Relaxed structures: In0.1875Al0.125Ga0.6875As/GaAs0.125P0.875 on GaAs(001)

Each layer is strained to the substrate's lattice, and an alloy is one quasirandom cell.

A superlattice of the two layers (Al2As28Ga41In5P20), relaxed in r2SCAN:
96
Lattice="7.9917 0 0 0 7.9917 0 0 0 33.3147" pbc="T T T"
Ga 7.98 4.001 0.727
In 0.001 7.99 0.749
Ga 4.008 4.042 0.807
In 3.995 7.945 0.8
As 1.966 4.008 2.186
As 6.026 4.007 2.206
As 1.981 7.987 2.397
As 6.01 7.988 2.397
Ga 1.975 2.057 3.684
Ga 6.015 2.052 3.692
Ga 1.961 5.94 3.7
Ga 6.027 5.945 3.705
As 3.993 5.893 5.049
As 0.001 2.008 5.146
As 3.994 2.102 5.05
As 7.99 5.985 5.166
Ga 3.995 3.999 6.549
Al 0.001 0.003 6.584
In 3.993 0 6.566
Ga 0.001 3.993 6.564
As 2.001 3.986 7.962
As 5.991 3.994 7.961
As 6.084 0.001 8.099
As 1.903 7.991 8.102
Al 1.983 2.041 9.438
Ga 6.007 2.05 9.439
Ga 1.985 5.937 9.431
Ga 6.008 5.941 9.435
As 3.992 2.089 10.819
As 3.995 5.907 10.821
As 0.003 2.109 10.855
As 0.002 5.886 10.855
Ga 3.993 3.996 12.333
In 3.998 0.004 12.352
In 7.99 0.002 12.358
Ga 0.003 3.997 12.378
As 2.01 3.995 13.797
As 5.982 3.997 13.776
As 2.002 0.003 13.977
As 5.991 0.003 13.978
Ga 2.003 2.041 15.295
Ga 5.99 2.054 15.277
Ga 5.986 5.941 15.27
Ga 2.008 5.953 15.286
As 4.006 2.034 16.703
As 7.983 2.037 16.691
As 4.006 5.959 16.701
As 7.983 5.957 16.669
Ga 7.944 7.981 18.041
Ga 4.045 0.001 18.067
Ga 7.989 4.009 18.13
Ga 3.999 3.997 18.153
P 1.987 4.006 19.447
P 6.005 4.004 19.449
As 1.987 7.984 19.41
P 6.006 7.984 19.418
Ga 6.042 1.996 20.73
Ga 1.948 2.037 20.761
Ga 1.993 5.957 20.799
Ga 5.999 5.995 20.766
As 4.001 2.001 22.089
P 7.985 2.002 22.101
P 4.002 5.988 22.091
P 7.986 5.99 22.099
Ga 4.003 4.038 23.445
Ga 7.986 3.999 23.418
Ga 3.996 7.947 23.432
Ga 0.001 7.988 23.408
P 1.993 4.003 24.739
P 5.999 4.002 24.738
P 1.994 7.984 24.728
P 5.999 7.985 24.727
Ga 1.999 1.99 26.038
Ga 5.994 1.997 26.031
Ga 6 5.994 26.039
Ga 1.992 6.001 26.051
P 4.003 1.991 27.347
P 7.986 1.991 27.346
P 4.004 6 27.349
P 7.984 6 27.349
Ga 3.999 3.994 28.646
Ga 7.989 4.001 28.639
Ga 4.041 0 28.671
Ga 7.949 7.985 28.664
P 1.993 4.001 29.944
P 5.999 3.999 29.945
As 1.995 7.985 30.032
P 5.999 7.986 30.029
Ga 6.032 2.038 31.288
Ga 1.957 2.081 31.321
Ga 5.993 5.949 31.314
Ga 1.999 5.908 31.353
P 7.982 2.097 32.639
P 7.983 5.896 32.635
As 4.003 2.098 32.662
P 4.005 5.889 32.65
